Relaxed structures from a DFT study of Sn on Si's site at the C core of the basal 90° Shockley partial in SiC (P63mc)

They can include metastable forms and reference structures, such as a clean host or a free molecule. Learned potentials proposed many of the starting structures, and made any amorphous part.

The host after the guest has left (448 C and 448 Si atoms), relaxed in r2SCAN:
896
Lattice="19.5527 -20.1928 -1.5565 17.7566 20.1928 1.5522 0 0 12.3107" pbc="T T T"
Si 9.02 -2.359 -0.099
C 17.571 -17.968 -0.024
Si 19.359 -17.342 -0.022
C 19.446 -15.45 -0.02
Si 15.932 -14.801 -0.018
Si 21.233 -14.819 -0.021
C 15.967 -12.913 -0.016
C 21.279 -12.918 -0.019
Si 14.203 -12.285 -0.014
Si 19.508 -12.291 -0.018
Si 24.842 -12.297 -0.021
C 14.207 -10.414 -0.012
C 19.522 -10.4 -0.016
C 24.862 -10.389 -0.017
Si 12.432 -9.803 -0.01
Si 17.745 -9.777 -0.014
Si 23.082 -9.75 -0.016
Si 28.431 -9.756 -0.016
C 12.425 -7.934 -0.01
C 17.731 -7.887 -0.014
C 23.079 -7.841 -0.014
C 28.445 -7.828 -0.012
Si 8.895 -7.325 -0.013
Si 14.192 -7.318 -0.017
Si 19.498 -7.248 -0.014
Si 24.861 -7.194 -0.013
Si 30.238 -7.205 -0.02
C 8.912 -5.46 -0.021
C 14.169 -5.456 -0.023
C 19.452 -5.359 -0.016
C 24.835 -5.283 -0.009
C 30.266 -5.288 -0.026
Si 10.681 -4.867 0.033
Si 5.431 -4.78 -0.012
Si 15.905 -4.778 -0.014
Si 21.214 -4.709 -0.016
Si 32.088 -4.691 -0.018
Si 26.624 -4.616 0.026
C 5.517 -2.891 -0.007
C 15.827 -2.887 -0.02
C 21.103 -2.814 -0.022
C 32.168 -2.786 -0.025
Si 14.054 -2.3 -0.01
Si 3.795 -2.222 -0.006
Si 19.288 -2.205 -0.02
Si 24.646 -2.113 0.004
Si 30.379 -2.109 -0.036
C 3.963 -0.325 0.002
C 19.079 -0.319 -0.024
C 36.007 -0.305 -0.018
C 10.717 -3.016 0.104
C 26.567 -2.682 0.085
Si 12.095 0.193 0.259
Si 27.164 0.538 0.364
Si 8.562 0.243 1.297
Si 25.073 0.537 1.397
C 8.763 2.132 1.446
C 20.22 -17.977 1.521
Si 22.024 -17.354 1.522
C 22.107 -15.458 1.521
C 16.799 -15.437 1.519
Si 18.576 -14.811 1.518
Si 23.904 -14.836 1.52
C 13.321 -12.889 1.526
C 18.62 -12.916 1.52
C 23.946 -12.927 1.521
Si 16.854 -12.29 1.522
Si 22.172 -12.29 1.521
C 11.549 -10.416 1.531
C 16.863 -10.409 1.525
C 22.19 -10.39 1.523
C 27.536 -10.4 1.523
Si 9.773 -9.806 1.529
Si 15.089 -9.793 1.528
Si 20.408 -9.764 1.524
Si 25.758 -9.746 1.523
C 9.774 -7.941 1.524
C 15.075 -7.915 1.53
C 20.397 -7.865 1.526
C 25.764 -7.826 1.526
Si 11.546 -7.35 1.537
Si 16.837 -7.278 1.527
Si 22.171 -7.225 1.525
Si 27.552 -7.184 1.531
C 6.293 -5.414 1.522
C 16.798 -5.398 1.525
C 22.127 -5.331 1.526
C 27.561 -5.265 1.542
Si 13.305 -4.883 1.526
Si 8.066 -4.81 1.508
Si 18.547 -4.74 1.524
Si 23.899 -4.674 1.528
Si 29.39 -4.655 1.527
C 13.31 -3.052 1.518
C 2.905 -2.854 1.531
C 8.145 -2.917 1.472
C 18.445 -2.848 1.52
C 23.782 -2.78 1.529
C 29.458 -2.759 1.526
Si 6.438 -2.245 1.5
Si 16.653 -2.245 1.522
Si 21.946 -2.175 1.525
Si 33.122 -2.176 1.519
C 6.689 -0.353 1.468
C 16.453 -0.357 1.516
C 1.337 -0.311 1.537
C 21.693 -0.294 1.522
C 33.359 -0.283 1.492
Si 14.657 0.235 1.487
Si 3.136 0.317 1.539
Si 19.894 0.324 1.529
Si 35.159 0.334 1.513
Si 29.923 0.393 1.516
C 14.357 2.128 1.547
C 3.328 2.208 1.533
C 19.714 2.216 1.533
C 24.901 2.389 1.544
Si 10.621 2.715 1.545
Si 5.143 2.826 1.524
Si 16.128 2.802 1.54
Si 21.458 2.865 1.532
Si 31.851 2.89 1.536
C 10.623 4.636 1.539
C 5.225 4.721 1.53
C 16.043 4.693 1.537
C 21.384 4.751 1.54
C 31.914 4.775 1.537
Si 7.03 5.331 1.518
Si 12.422 5.281 1.539
Si 17.818 5.346 1.538
Si 23.136 5.408 1.547
Si 28.418 5.457 1.545
C 7.065 7.246 1.531
C 12.422 7.204 1.54
C 17.785 7.243 1.54
C 23.112 7.289 1.546
C 28.42 7.321 1.542
Si 10.641 7.853 1.54
Si 15.998 7.856 1.541
Si 21.336 7.893 1.543
Si 26.646 7.919 1.549
C 10.654 9.772 1.541
C 16.003 9.755 1.542
C 21.331 9.773 1.543
C 26.644 9.781 1.544
Si 14.227 10.395 1.542
Si 19.559 10.4 1.541
Si 24.872 10.398 1.544
C 14.255 12.304 1.543
C 19.582 12.293 1.541
C 24.879 12.271 1.541
Si 16.046 12.927 1.542
Si 21.359 12.914 1.541
C 16.105 14.823 1.543
C 21.409 14.798 1.541
Si 17.902 15.452 1.542
C 18.014 17.349 1.544
Si 16.262 17.993 1.542
C 11.549 -5.501 1.551
Si 27.664 -2.092 1.6
C 30.076 2.286 1.551
Si 26.653 2.993 1.596
C 26.655 4.848 1.57
Si 11.626 -2.388 1.654
C 28.153 -0.239 1.729
C 12.134 -0.561 2.09
C 13.665 -0.529 2.854
C 9.24 -0.407 2.869
C 8.915 -5.466 3.045
C 5.548 -2.871 3.048
Si 14.065 -2.358 3.045
Si 9.028 -2.304 2.997
Si 24.686 -2.117 3.037
C 30.818 -0.25 3.007
C 24.407 -0.235 2.994
Si 5.841 0.288 3.043
Si 22.55 0.361 3.041
Si 32.561 0.358 3.043
Si 7.869 2.773 3.023
C 17.566 -17.966 3.055
Si 19.355 -17.34 3.056
C 19.443 -15.448 3.057
Si 15.942 -14.788 3.059
Si 21.23 -14.818 3.057
C 15.973 -12.905 3.062
C 21.276 -12.917 3.059
Si 14.205 -12.287 3.067
Si 19.506 -12.29 3.06
Si 24.845 -12.298 3.059
C 14.209 -10.417 3.07
C 19.521 -10.4 3.063
C 24.864 -10.389 3.061
Si 12.435 -9.808 3.072
Si 17.744 -9.777 3.066
Si 23.083 -9.751 3.062
Si 28.431 -9.755 3.064
C 12.43 -7.945 3.076
C 17.728 -7.887 3.069
C 23.08 -7.841 3.064
C 28.445 -7.827 3.071
Si 8.897 -7.329 3.058
Si 14.191 -7.317 3.078
Si 19.496 -7.249 3.066
Si 24.862 -7.195 3.064
Si 30.239 -7.205 3.072
C 14.168 -5.452 3.085
C 19.447 -5.36 3.067
C 24.837 -5.286 3.064
C 30.268 -5.289 3.079
Si 10.678 -4.874 3.084
Si 5.443 -4.768 3.057
Si 15.91 -4.79 3.069
Si 21.209 -4.71 3.065
Si 32.094 -4.699 3.068
Si 26.627 -4.618 3.07
C 10.707 -3.018 3.116
C 15.838 -2.908 3.065
C 21.09 -2.818 3.063
C 32.187 -2.804 3.07
C 26.575 -2.686 3.072
Si 3.818 -2.22 3.061
Si 19.275 -2.207 3.066
Si 30.416 -2.113 3.063
C 4.022 -0.324 3.059
C 19.044 -0.324 3.062
C 36 -0.302 3.064
Si 0.501 0.324 3.079
Si 17.241 0.293 3.062
C 11.461 2.078 3.127
C 6.035 2.176 3.056
C 17.051 2.186 3.07
C 22.345 2.248 3.073
C 32.703 2.252 3.068
C 27.518 2.377 3.142
Si 13.346 2.687 3.074
Si 18.807 2.835 3.069
Si 24.061 2.933 3.095
Si 34.477 2.867 3.066
Si 29.269 2.997 3.086
C 13.318 4.62 3.074
C 7.921 4.677 3.054
C 18.723 4.723 3.074
C 24.02 4.804 3.096
C 29.292 4.849 3.078
Si 9.728 5.29 3.08
Si 15.114 5.297 3.074
Si 20.485 5.373 3.077
Si 25.774 5.448 3.104
Si 31.063 5.431 3.077
C 9.744 7.216 3.08
C 15.099 7.212 3.077
C 20.454 7.264 3.079
C 25.764 7.315 3.091
Si 13.317 7.847 3.078
Si 7.967 7.875 3.075
Si 18.672 7.874 3.078
Si 23.989 7.912 3.085
Si 29.306 7.914 3.082
C 13.327 9.758 3.079
C 18.671 9.765 3.079
C 23.986 9.781 3.081
Si 11.551 10.417 3.08
Si 16.897 10.395 3.079
Si 22.216 10.405 3.08
C 11.572 12.342 3.082
C 16.926 12.295 3.08
C 22.234 12.291 3.079
Si 13.371 12.948 3.08
Si 18.709 12.923 3.08
Si 24.01 12.899 3.078
C 13.419 14.849 3.079
C 18.768 14.814 3.081
Si 20.555 15.444 3.08
Si 15.23 15.465 3.08
C 15.335 17.364 3.079
Si 18.921 17.985 3.084
Si 10.984 0.207 3.269
Si 27.871 0.565 3.435
Si 8.438 0.235 4.444
C 8.137 -2.96 4.528
Si 14.453 0.233 4.529
Si 29.966 0.538 4.464
C 20.22 -17.976 4.591
Si 22.023 -17.352 4.594
C 22.105 -15.457 4.594
C 16.796 -15.439 4.598
Si 18.574 -14.811 4.597
Si 23.903 -14.836 4.593
C 13.318 -12.896 4.605
C 18.618 -12.916 4.599
C 23.944 -12.927 4.595
Si 16.853 -12.289 4.603
Si 22.171 -12.289 4.597
C 11.55 -10.416 4.611
C 16.862 -10.408 4.606
C 22.19 -10.39 4.6
C 27.536 -10.399 4.601
Si 9.775 -9.807 4.605
Si 15.088 -9.791 4.611
Si 20.409 -9.762 4.602
Si 25.759 -9.744 4.601
C 9.775 -7.943 4.597
C 15.075 -7.913 4.618
C 20.399 -7.863 4.604
C 25.763 -7.823 4.604
Si 11.546 -7.341 4.612
Si 16.835 -7.274 4.612
Si 22.174 -7.221 4.603
Si 27.548 -7.174 4.61
C 11.539 -5.484 4.623
C 6.288 -5.425 4.594
C 16.792 -5.393 4.616
C 22.133 -5.325 4.603
C 27.539 -5.241 4.62
Si 8.063 -4.835 4.575
Si 13.275 -4.82 4.617
Si 18.539 -4.736 4.607
Si 23.909 -4.666 4.601
Si 29.344 -4.604 4.604
C 13.228 -2.928 4.614
C 2.919 -2.849 4.603
C 18.424 -2.842 4.605
C 23.814 -2.764 4.592
C 29.341 -2.631 4.598
Si 6.44 -2.264 4.587
Si 16.621 -2.239 4.605
Si 21.955 -2.172 4.595
Si 33.133 -2.177 4.6
C 6.657 -0.366 4.602
C 16.328 -0.358 4.563
C 1.379 -0.311 4.615
C 21.689 -0.293 4.571
C 33.36 -0.285 4.597
Si 3.207 0.309 4.627
Si 19.884 0.324 4.588
Si 35.157 0.335 4.605
Si 25.115 0.39 4.592
C 8.751 2.12 4.566
C 14.327 2.13 4.591
C 3.355 2.2 4.619
C 19.706 2.216 4.605
C 24.949 2.288 4.626
C 30.133 2.389 4.615
Si 5.178 2.8 4.621
Si 16.112 2.79 4.597
Si 21.449 2.865 4.609
Si 31.884 2.933 4.61
C 10.622 4.646 4.637
C 5.238 4.704 4.616
C 16.038 4.686 4.61
C 21.38 4.752 4.615
C 26.653 4.835 4.645
C 31.933 4.804 4.613
Si 7.042 5.32 4.609
Si 12.426 5.283 4.617
Si 17.814 5.341 4.611
Si 23.129 5.421 4.623
Si 28.418 5.446 4.628
C 7.068 7.241 4.614
C 12.424 7.206 4.617
C 17.784 7.241 4.615
C 23.108 7.297 4.622
C 28.42 7.314 4.624
Si 10.643 7.856 4.619
Si 15.999 7.857 4.613
Si 21.333 7.896 4.618
Si 26.647 7.917 4.627
C 10.655 9.774 4.619
C 16.003 9.756 4.615
C 21.33 9.776 4.618
C 26.644 9.779 4.621
Si 14.227 10.398 4.617
Si 19.56 10.402 4.617
Si 24.872 10.397 4.619
C 14.255 12.307 4.618
C 19.585 12.296 4.617
C 24.879 12.272 4.616
Si 16.046 12.928 4.618
Si 21.363 12.918 4.617
C 16.105 14.824 4.619
C 21.418 14.806 4.616
Si 17.903 15.454 4.619
C 18.015 17.352 4.622
Si 16.261 17.994 4.62
Si 11.457 -2.375 4.694
Si 27.382 -2.062 4.667
Si 10.616 2.731 4.654
Si 26.66 2.974 4.67
C 26.891 -0.231 4.792
C 10.944 -0.56 5.011
C 9.462 -0.557 5.734
C 17.568 -17.968 6.128
Si 19.356 -17.341 6.129
C 19.443 -15.449 6.133
Si 15.931 -14.801 6.137
Si 21.229 -14.817 6.132
C 15.966 -12.912 6.14
C 21.276 -12.916 6.135
Si 14.202 -12.284 6.143
Si 19.506 -12.289 6.137
Si 24.844 -12.297 6.134
C 14.205 -10.414 6.147
C 19.521 -10.399 6.141
C 24.863 -10.388 6.138
Si 17.744 -9.774 6.144
Si 23.082 -9.75 6.139
Si 28.432 -9.754 6.14
C 17.73 -7.884 6.148
C 23.08 -7.841 6.141
C 28.445 -7.826 6.144
Si 8.894 -7.345 6.133
Si 19.497 -7.246 6.144
Si 24.861 -7.193 6.142
Si 30.239 -7.205 6.135
C 8.909 -5.494 6.117
C 19.448 -5.356 6.144
C 24.835 -5.282 6.146
C 30.266 -5.288 6.129
Si 5.436 -4.79 6.133
Si 21.21 -4.706 6.141
Si 32.088 -4.691 6.137
C 5.534 -2.898 6.122
C 21.091 -2.811 6.135
C 32.168 -2.786 6.13
Si 8.995 -2.385 6.061
Si 3.821 -2.226 6.147
Si 19.269 -2.202 6.139
Si 30.378 -2.109 6.119
C 13.751 -0.383 6.15
C 19.027 -0.318 6.126
C 24.23 -0.259 6.095
C 36.016 -0.304 6.133
C 30.64 -0.218 6.071
Si 0.506 0.324 6.143
Si 17.19 0.296 6.124
Si 22.485 0.353 6.118
Si 32.493 0.368 6.114
C 17.033 2.188 6.139
C 22.335 2.248 6.142
C 32.69 2.253 6.146
Si 7.926 2.748 6.138
Si 13.431 2.777 6.15
Si 18.799 2.831 6.143
Si 24.055 2.937 6.147
Si 34.471 2.865 6.147
C 7.937 4.666 6.149
Si 12.432 -9.8 6.151
C 12.423 -7.929 6.158
Si 14.182 -7.297 6.154
C 14.149 -5.419 6.161
Si 10.668 -4.892 6.172
Si 15.891 -4.763 6.152
Si 26.624 -4.615 6.181
C 10.68 -3.063 6.21
C 15.791 -2.871 6.152
C 26.567 -2.681 6.24
Si 14.006 -2.268 6.164
Si 24.645 -2.112 6.159
C 4.082 -0.333 6.189
Si 5.959 0.258 6.226
C 11.652 2.128 6.179
C 6.081 2.155 6.176
C 27.506 2.356 6.221
Si 29.26 2.945 6.169
C 13.362 4.675 6.153
C 18.72 4.721 6.15
C 24.017 4.807 6.154
C 29.285 4.818 6.165
Si 9.738 5.302 6.17
Si 15.139 5.325 6.151
Si 20.484 5.371 6.153
Si 25.773 5.446 6.178
Si 31.056 5.42 6.155
C 9.746 7.223 6.162
C 15.113 7.229 6.155
C 20.454 7.263 6.156
C 25.763 7.314 6.168
Si 7.968 7.877 6.154
Si 13.325 7.853 6.154
Si 18.673 7.875 6.154
Si 23.989 7.91 6.161
Si 29.306 7.915 6.161
C 13.331 9.76 6.156
C 18.671 9.765 6.154
C 23.985 9.779 6.158
Si 11.554 10.414 6.158
Si 16.897 10.395 6.155
Si 22.215 10.403 6.156
C 11.578 12.332 6.16
C 16.926 12.296 6.156
C 22.231 12.287 6.155
Si 13.374 12.946 6.159
Si 18.71 12.923 6.156
Si 24.006 12.892 6.153
C 13.425 14.846 6.161
C 18.771 14.815 6.156
Si 20.56 15.445 6.155
Si 15.233 15.464 6.159
C 15.342 17.362 6.159
Si 18.933 17.985 6.159
Si 11.968 0.235 6.302
Si 27.165 0.539 6.52
Si 9.416 0.214 7.479
Si 8.047 -4.876 7.643
C 8.09 -3.033 7.578
C 33.358 -0.284 7.643
Si 25.074 0.538 7.55
C 8.947 2.108 7.621
C 20.213 -17.978 7.667
Si 22.014 -17.351 7.666
C 22.102 -15.456 7.669
C 16.798 -15.437 7.674
Si 18.575 -14.81 7.673
Si 23.898 -14.832 7.664
C 13.32 -12.889 7.682
C 18.618 -12.915 7.676
C 23.942 -12.924 7.67
Si 16.852 -12.288 7.678
Si 22.169 -12.288 7.674
C 11.548 -10.414 7.689
C 16.861 -10.407 7.681
C 22.189 -10.389 7.677
C 27.538 -10.4 7.677
Si 9.774 -9.803 7.686
Si 15.086 -9.787 7.685
Si 20.409 -9.763 7.679
Si 25.759 -9.746 7.677
C 9.771 -7.937 7.681
C 15.073 -7.905 7.689
C 20.398 -7.864 7.681
C 25.765 -7.826 7.68
Si 11.54 -7.328 7.701
Si 16.834 -7.267 7.686
Si 22.172 -7.224 7.68
Si 27.552 -7.183 7.686
C 11.526 -5.467 7.72
C 6.271 -5.445 7.676
C 16.788 -5.382 7.688
C 22.127 -5.33 7.68
C 27.562 -5.265 7.697
Si 13.259 -4.795 7.7
Si 18.539 -4.732 7.683
Si 23.899 -4.673 7.682
Si 29.39 -4.655 7.682
C 2.91 -2.862 7.679
C 13.188 -2.905 7.711
C 18.424 -2.839 7.681
C 23.78 -2.779 7.682
C 29.458 -2.758 7.681
Si 6.397 -2.345 7.688
Si 11.419 -2.304 7.746
Si 16.621 -2.228 7.689
Si 21.944 -2.173 7.677
Si 33.122 -2.176 7.672
C 1.349 -0.314 7.68
C 16.38 -0.343 7.69
C 21.684 -0.291 7.669
Si 3.156 0.31 7.688
Si 14.559 0.275 7.707
Si 19.879 0.326 7.671
Si 35.158 0.334 7.661
Si 29.923 0.393 7.671
C 3.338 2.203 7.687
C 14.359 2.168 7.699
C 19.707 2.218 7.681
C 30.075 2.286 7.707
C 24.901 2.389 7.699
Si 5.162 2.81 7.687
Si 10.732 2.764 7.715
Si 16.133 2.812 7.689
Si 21.454 2.866 7.684
Si 31.85 2.89 7.691
C 5.231 4.711 7.686
C 10.671 4.666 7.707
C 16.051 4.704 7.691
C 21.382 4.751 7.693
C 26.655 4.848 7.725
C 31.913 4.775 7.693
Si 7.038 5.324 7.678
Si 12.455 5.311 7.698
Si 17.822 5.35 7.691
Si 23.135 5.408 7.701
Si 28.418 5.457 7.7
C 7.066 7.244 7.689
C 12.434 7.223 7.696
C 17.789 7.247 7.694
C 23.112 7.288 7.7
C 28.42 7.321 7.699
Si 10.647 7.857 7.7
Si 16.004 7.864 7.694
Si 21.335 7.892 7.695
Si 26.646 7.919 7.705
C 10.656 9.775 7.699
C 16.005 9.76 7.695
C 21.33 9.772 7.694
C 26.644 9.781 7.699
Si 14.228 10.398 7.696
Si 19.559 10.399 7.694
Si 24.869 10.394 7.696
C 14.256 12.306 7.698
C 19.582 12.293 7.694
C 24.874 12.264 7.692
Si 16.047 12.928 7.696
Si 21.359 12.911 7.694
C 16.107 14.823 7.696
C 21.411 14.796 7.692
Si 17.905 15.452 7.695
C 18.019 17.349 7.695
Si 16.266 17.993 7.694
Si 27.664 -2.092 7.755
Si 26.653 2.993 7.751
C 6.767 -0.509 7.895
C 11.174 -0.409 7.864
C 28.153 -0.239 7.884
C 8.288 -0.53 8.706
Si 8.825 -2.352 9.121
C 24.406 -0.235 9.146
C 17.565 -17.968 9.209
Si 19.354 -17.342 9.209
C 19.442 -15.449 9.211
Si 15.942 -14.788 9.215
Si 21.228 -14.817 9.209
C 15.972 -12.904 9.218
C 21.276 -12.916 9.213
Si 14.203 -12.286 9.221
Si 19.506 -12.29 9.215
Si 24.843 -12.298 9.209
C 14.206 -10.415 9.223
C 19.521 -10.399 9.218
C 24.863 -10.389 9.215
Si 12.433 -9.799 9.228
Si 17.744 -9.776 9.219
Si 23.082 -9.75 9.216
Si 28.432 -9.755 9.219
C 12.425 -7.93 9.233
C 17.731 -7.885 9.22
C 23.08 -7.841 9.218
C 28.445 -7.827 9.226
Si 8.892 -7.33 9.219
Si 14.184 -7.296 9.226
Si 19.497 -7.247 9.219
Si 24.862 -7.195 9.219
Si 30.239 -7.205 9.228
C 8.895 -5.469 9.208
C 14.151 -5.419 9.229
C 19.449 -5.358 9.219
C 24.838 -5.286 9.218
C 30.268 -5.288 9.234
Si 5.425 -4.805 9.225
Si 10.637 -4.823 9.244
Si 15.891 -4.759 9.226
Si 21.21 -4.709 9.217
Si 32.094 -4.699 9.223
Si 26.627 -4.618 9.225
C 5.514 -2.927 9.231
C 15.79 -2.866 9.229
C 21.092 -2.817 9.215
C 32.188 -2.804 9.225
C 26.575 -2.686 9.226
Si 14 -2.257 9.248
Si 3.798 -2.237 9.223
Si 19.278 -2.203 9.215
Si 24.687 -2.117 9.191
Si 30.416 -2.113 9.218
C 3.964 -0.338 9.231
C 19.051 -0.319 9.206
C 30.818 -0.25 9.161
C 35.993 -0.304 9.21
Si 0.489 0.323 9.219
Si 17.253 0.304 9.212
Si 22.549 0.362 9.189
Si 32.562 0.357 9.197
C 6.044 2.151 9.209
C 17.055 2.198 9.224
C 22.342 2.249 9.225
C 32.703 2.251 9.223
Si 7.92 2.731 9.155
Si 18.811 2.841 9.223
Si 24.06 2.933 9.248
Si 34.477 2.867 9.22
Si 29.269 2.997 9.242
C 7.934 4.654 9.197
C 13.363 4.675 9.238
C 18.728 4.729 9.229
C 29.291 4.848 9.234
Si 9.742 5.279 9.24
Si 15.143 5.329 9.234
Si 20.488 5.375 9.232
Si 31.062 5.431 9.232
C 9.747 7.211 9.238
C 15.113 7.233 9.234
C 20.456 7.265 9.234
C 25.764 7.316 9.247
Si 7.97 7.875 9.228
Si 13.324 7.854 9.237
Si 18.676 7.878 9.233
Si 23.989 7.911 9.24
Si 29.305 7.915 9.239
C 13.329 9.763 9.237
C 18.672 9.766 9.233
C 23.984 9.779 9.236
Si 11.552 10.419 9.237
Si 16.898 10.396 9.234
Si 22.212 10.398 9.235
C 11.572 12.344 9.238
C 16.925 12.296 9.235
C 22.224 12.279 9.234
Si 13.371 12.949 9.235
Si 18.708 12.921 9.234
Si 23.998 12.879 9.232
C 13.419 14.849 9.234
C 18.768 14.811 9.234
Si 20.556 15.436 9.233
Si 15.231 15.465 9.234
C 15.336 17.363 9.231
Si 18.926 17.982 9.233
C 10.597 -2.922 9.283
C 13.72 -0.375 9.284
Si 5.758 0.258 9.26
C 11.649 2.123 9.294
C 27.518 2.377 9.297
Si 13.44 2.777 9.255
C 24.02 4.805 9.251
Si 25.773 5.448 9.259
Si 11.848 0.231 9.446
Si 27.871 0.564 9.591
Si 8.312 0.215 10.52
Si 29.967 0.537 10.62
C 20.216 -17.977 10.747
Si 22.016 -17.35 10.745
C 22.104 -15.456 10.747
Si 23.9 -14.831 10.742
C 23.944 -12.924 10.748
Si 8.04 -4.844 10.745
C 8.086 -2.982 10.722
C 23.817 -2.764 10.745
Si 21.96 -2.172 10.746
C 21.698 -0.293 10.72
Si 19.899 0.326 10.736
Si 25.113 0.389 10.746
C 8.757 2.088 10.7
Si 5.151 2.818 10.746
Si 7.034 5.321 10.741
C 16.797 -15.44 10.753
Si 18.576 -14.813 10.753
C 13.317 -12.895 10.76
C 18.62 -12.918 10.755
Si 16.854 -12.29 10.757
Si 22.17 -12.289 10.752
C 11.547 -10.414 10.763
C 16.863 -10.41 10.759
C 22.19 -10.39 10.755
C 27.535 -10.402 10.754
Si 9.774 -9.801 10.764
Si 15.09 -9.792 10.758
Si 20.409 -9.762 10.756
Si 25.758 -9.746 10.755
C 9.772 -7.933 10.76
C 15.079 -7.915 10.756
C 20.4 -7.863 10.757
C 25.763 -7.824 10.759
Si 11.538 -7.321 10.766
Si 16.837 -7.272 10.758
Si 22.175 -7.222 10.757
Si 27.547 -7.175 10.765
C 11.523 -5.452 10.774
C 6.274 -5.442 10.763
C 16.795 -5.389 10.756
C 22.135 -5.325 10.756
C 27.539 -5.241 10.776
Si 13.268 -4.813 10.77
Si 18.545 -4.736 10.757
Si 23.911 -4.666 10.755
Si 29.344 -4.604 10.759
C 2.901 -2.859 10.763
C 13.203 -2.93 10.778
C 18.438 -2.843 10.754
C 29.341 -2.631 10.753
Si 6.389 -2.277 10.77
Si 16.645 -2.229 10.755
Si 33.133 -2.177 10.755
Si 27.382 -2.062 10.822
C 6.544 -0.379 10.806
C 1.33 -0.313 10.762
C 16.439 -0.342 10.75
C 33.359 -0.285 10.752
Si 3.127 0.311 10.768
Si 14.633 0.272 10.758
Si 35.156 0.334 10.758
C 3.329 2.204 10.758
C 14.382 2.166 10.783
C 19.709 2.218 10.76
C 24.948 2.288 10.78
C 30.133 2.388 10.77
Si 10.656 2.66 10.81
Si 16.147 2.816 10.771
Si 21.451 2.867 10.763
Si 31.884 2.932 10.765
Si 26.659 2.974 10.825
C 10.633 4.607 10.789
C 5.226 4.716 10.754
C 16.057 4.706 10.771
C 21.382 4.754 10.771
C 26.653 4.835 10.801
C 31.933 4.803 10.769
Si 12.432 5.283 10.777
Si 17.827 5.353 10.771
Si 23.13 5.421 10.779
Si 28.417 5.446 10.783
C 7.066 7.241 10.76
C 12.423 7.207 10.773
C 17.791 7.249 10.772
C 23.109 7.297 10.779
C 28.419 7.314 10.779
Si 10.643 7.855 10.774
Si 16.004 7.864 10.773
Si 21.333 7.895 10.775
Si 26.647 7.919 10.783
C 10.655 9.774 10.774
C 16.005 9.76 10.774
C 21.328 9.773 10.775
C 26.644 9.781 10.778
Si 14.228 10.399 10.775
Si 19.557 10.399 10.774
Si 24.87 10.395 10.776
C 14.255 12.307 10.775
C 19.578 12.29 10.774
C 24.875 12.267 10.773
Si 16.046 12.928 10.774
Si 21.355 12.906 10.774
C 16.105 14.823 10.773
C 21.403 14.788 10.774
Si 17.903 15.452 10.773
C 18.013 17.35 10.771
Si 16.259 17.993 10.771
Si 11.438 -2.348 10.865
C 26.889 -0.231 10.947
C 11.032 -0.521 11.203
C 9.413 -0.534 11.831
C 30.641 -0.218 12.227
Si 7.853 2.773 12.242
C 13.865 -0.408 12.271
C 24.231 -0.26 12.251
Si 0.491 0.324 12.304
Si 5.762 0.296 12.312
Si 17.275 0.3 12.288
Si 22.486 0.352 12.274
Si 32.495 0.368 12.271
C 6.01 2.185 12.29
C 17.057 2.192 12.309
C 22.335 2.247 12.299
C 32.692 2.252 12.302
Si 13.434 2.768 12.325
Si 18.813 2.837 12.306
Si 24.055 2.937 12.303
Si 29.26 2.945 12.325
Si 34.473 2.863 12.303
C 7.914 4.678 12.28
C 13.355 4.665 12.314
C 18.727 4.726 12.31
C 24.017 4.807 12.31
C 29.285 4.818 12.32
Si 9.725 5.286 12.308
Si 15.137 5.323 12.309
Si 20.489 5.374 12.312
Si 25.773 5.446 12.333
Si 31.056 5.42 12.31
C 9.743 7.214 12.311
C 15.109 7.227 12.31
C 20.456 7.264 12.314
C 25.763 7.314 12.323
Si 13.32 7.846 12.312
Si 7.966 7.873 12.304
Si 18.674 7.876 12.313
Si 23.989 7.911 12.318
Si 29.305 7.916 12.315
C 13.329 9.756 12.313
C 18.671 9.765 12.314
C 23.985 9.78 12.316
Si 11.553 10.413 12.314
Si 16.897 10.394 12.314
Si 22.213 10.4 12.314
C 11.578 12.331 12.315
C 16.924 12.295 12.314
C 22.227 12.281 12.313
Si 13.373 12.946 12.316
Si 18.706 12.921 12.313
Si 24.001 12.883 12.314
C 13.425 14.846 12.317
C 18.765 14.812 12.313
Si 20.552 15.438 12.313
Si 15.233 15.464 12.314
C 15.342 17.362 12.313
Si 18.917 17.983 12.314
C 11.649 2.078 12.386
C 27.506 2.355 12.376
